Relaxed crystal structures

Cs3Sb2Cl9 (Pnma), relaxed in r2SCAN+rVV10:
{"group": "Pnma", "cell": {"a": 18.345, "b": 7.486, "c": 12.931}, "sites": [["Cs", "4c", 0.0829, 0.25, 0.0837], ["Cs", "4c", 0.2517, 0.25, 0.7515], ["Cs", "4c", 0.4133, 0.25, 0.0849], ["Sb", "4c", -0.0017, 0.25, 0.7347], ["Sb", "4c", 0.3149, 0.25, 0.4173], ["Cl", "4c", 0.0783, 0.25, 0.5805], ["Cl", "4c", 0.2425, 0.25, 0.2513], ["Cl", "4c", 0.4111, 0.25, 0.5839], ["Cl", "8d", 0.0797, 0.5084, 0.3382], ["Cl", "8d", 0.0898, 0.5035, 0.83], ["Cl", "8d", 0.2466, -0.0031, 0.503]]}

Fr3As2Cl9 (Pnma), relaxed in r2SCAN+rVV10:
{"group": "Pnma", "cell": {"a": 18.013, "b": 7.383, "c": 12.729}, "sites": [["Fr", "4c", 0.079, 0.25, 0.08], ["Fr", "4c", 0.2501, 0.25, 0.7517], ["Fr", "4c", 0.4107, 0.25, 0.0879], ["As", "4c", -0.0018, 0.25, 0.7353], ["As", "4c", 0.3202, 0.25, 0.418], ["Cl", "4c", 0.0759, 0.25, 0.59], ["Cl", "4c", 0.2478, 0.25, 0.2646], ["Cl", "4c", 0.4132, 0.25, 0.5849], ["Cl", "8d", 0.0754, 0.5203, 0.3323], ["Cl", "8d", 0.0878, 0.5027, 0.8316], ["Cl", "8d", 0.2515, 0.0161, 0.497]]}

Fr3Sb2Cl9 (Pnma), relaxed in r2SCAN+rVV10:
{"group": "Pnma", "cell": {"a": 18.501, "b": 7.558, "c": 13.048}, "sites": [["Fr", "4c", 0.0827, 0.25, 0.0841], ["Fr", "4c", 0.2512, 0.25, 0.7514], ["Fr", "4c", 0.4125, 0.25, 0.0849], ["Sb", "4c", -0.0016, 0.25, 0.7359], ["Sb", "4c", 0.3166, 0.25, 0.4173], ["Cl", "4c", 0.078, 0.25, 0.5829], ["Cl", "4c", 0.2437, 0.25, 0.2537], ["Cl", "4c", 0.4113, 0.25, 0.5841], ["Cl", "8d", 0.0788, 0.5107, 0.3369], ["Cl", "8d", 0.089, 0.5035, 0.8308], ["Cl", "8d", 0.2474, 0.001, 0.5013]]}

Tl3Sb2Cl9 (Pnma), relaxed in r2SCAN+rVV10:
{"group": "Pnma", "cell": {"a": 18.673, "b": 7.293, "c": 12.242}, "sites": [["Tl", "4c", 0.1244, 0.25, 0.0438], ["Tl", "4c", 0.2696, 0.25, 0.741], ["Tl", "4c", 0.4106, 0.25, 0.0724], ["Sb", "4c", 0.0041, 0.25, 0.7412], ["Sb", "4c", 0.3026, 0.25, 0.4078], ["Cl", "4c", 0.0662, 0.25, 0.5654], ["Cl", "4c", 0.2162, 0.25, 0.2528], ["Cl", "4c", 0.4081, 0.25, 0.5691], ["Cl", "8d", 0.0733, 0.5067, 0.3251], ["Cl", "8d", 0.1235, 0.4966, 0.7979], ["Cl", "8d", 0.2361, -0.0106, 0.5117]]}

Fr3As2Cl9 (Pnma), relaxed in r2SCAN:
{"group": "Pnma", "cell": {"a": 18.35, "b": 7.51, "c": 12.93}, "sites": [["Fr", "4c", 0.077, 0.25, 0.0777], ["Fr", "4c", 0.2498, 0.25, 0.7512], ["Fr", "4c", 0.411, 0.25, 0.0889], ["As", "4c", -0.0016, 0.25, 0.7368], ["As", "4c", 0.3216, 0.25, 0.4178], ["Cl", "4c", 0.0745, 0.25, 0.5937], ["Cl", "4c", 0.2508, 0.25, 0.2671], ["Cl", "4c", 0.4129, 0.25, 0.5855], ["Cl", "8d", 0.0738, 0.5252, 0.3302], ["Cl", "8d", 0.0879, 0.5031, 0.831], ["Cl", "8d", 0.2538, 0.0207, 0.4951]]}

Cs3As2Cl9 (Pnma), relaxed in r2SCAN+rVV10:
{"group": "Pnma", "cell": {"a": 17.857, "b": 7.286, "c": 12.576}, "sites": [["Cs", "4c", 0.0785, 0.25, 0.0796], ["Cs", "4c", 0.2499, 0.25, 0.7513], ["Cs", "4c", 0.412, 0.25, 0.0883], ["As", "4c", -0.0023, 0.25, 0.7339], ["As", "4c", 0.3193, 0.25, 0.4178], ["Cl", "4c", 0.0762, 0.25, 0.5873], ["Cl", "4c", 0.2472, 0.25, 0.2613], ["Cl", "4c", 0.4129, 0.25, 0.5852], ["Cl", "8d", 0.0767, 0.5172, 0.3342], ["Cl", "8d", 0.0879, 0.5024, 0.8313], ["Cl", "8d", 0.2507, 0.0115, 0.4982]]}

K3Sb2Cl9 (Pnma), relaxed in r2SCAN+rVV10:
{"group": "Pnma", "cell": {"a": 19.035, "b": 7.452, "c": 11.91}, "sites": [["K", "4c", 0.0982, 0.25, 0.0889], ["K", "4c", 0.2502, 0.25, 0.7245], ["K", "4c", 0.3596, 0.25, 0.0375], ["Sb", "4c", -0.0101, 0.25, 0.7234], ["Sb", "4c", 0.3379, 0.25, 0.3814], ["Cl", "4c", 0.0181, 0.25, 0.5245], ["Cl", "4c", 0.2408, 0.25, 0.2428], ["Cl", "4c", 0.4536, 0.25, 0.5343], ["Cl", "8d", 0.1027, 0.5195, 0.3035], ["Cl", "8d", 0.1082, 0.4961, 0.7419], ["Cl", "8d", 0.2753, 0.0018, 0.4959]]}

Rb3Sb2Cl9 (Pnma), relaxed in r2SCAN+rVV10:
{"group": "Pnma", "cell": {"a": 18.323, "b": 7.395, "c": 12.587}, "sites": [["Rb", "4c", 0.0915, 0.25, 0.075], ["Rb", "4c", 0.2586, 0.25, 0.7498], ["Rb", "4c", 0.4077, 0.25, 0.0788], ["Sb", "4c", 0.0002, 0.25, 0.7341], ["Sb", "4c", 0.3119, 0.25, 0.4138], ["Cl", "4c", 0.066, 0.25, 0.563], ["Cl", "4c", 0.2336, 0.25, 0.2523], ["Cl", "4c", 0.4243, 0.25, 0.5686], ["Cl", "8d", 0.083, 0.5081, 0.3272], ["Cl", "8d", 0.1041, 0.5005, 0.8112], ["Cl", "8d", 0.2462, -0.0062, 0.5105]]}

Rb3As2Cl9 (Pnma), relaxed in r2SCAN+rVV10:
{"group": "Pnma", "cell": {"a": 17.551, "b": 7.117, "c": 12.294}, "sites": [["Rb", "4c", 0.0773, 0.25, 0.077], ["Rb", "4c", 0.2499, 0.25, 0.751], ["Rb", "4c", 0.4134, 0.25, 0.0898], ["As", "4c", -0.003, 0.25, 0.7311], ["As", "4c", 0.317, 0.25, 0.4175], ["Cl", "4c", 0.0768, 0.25, 0.582], ["Cl", "4c", 0.2453, 0.25, 0.2559], ["Cl", "4c", 0.4126, 0.25, 0.585], ["Cl", "8d", 0.0788, 0.512, 0.3374], ["Cl", "8d", 0.0887, 0.5023, 0.8301], ["Cl", "8d", 0.2492, 0.0032, 0.5012]]}
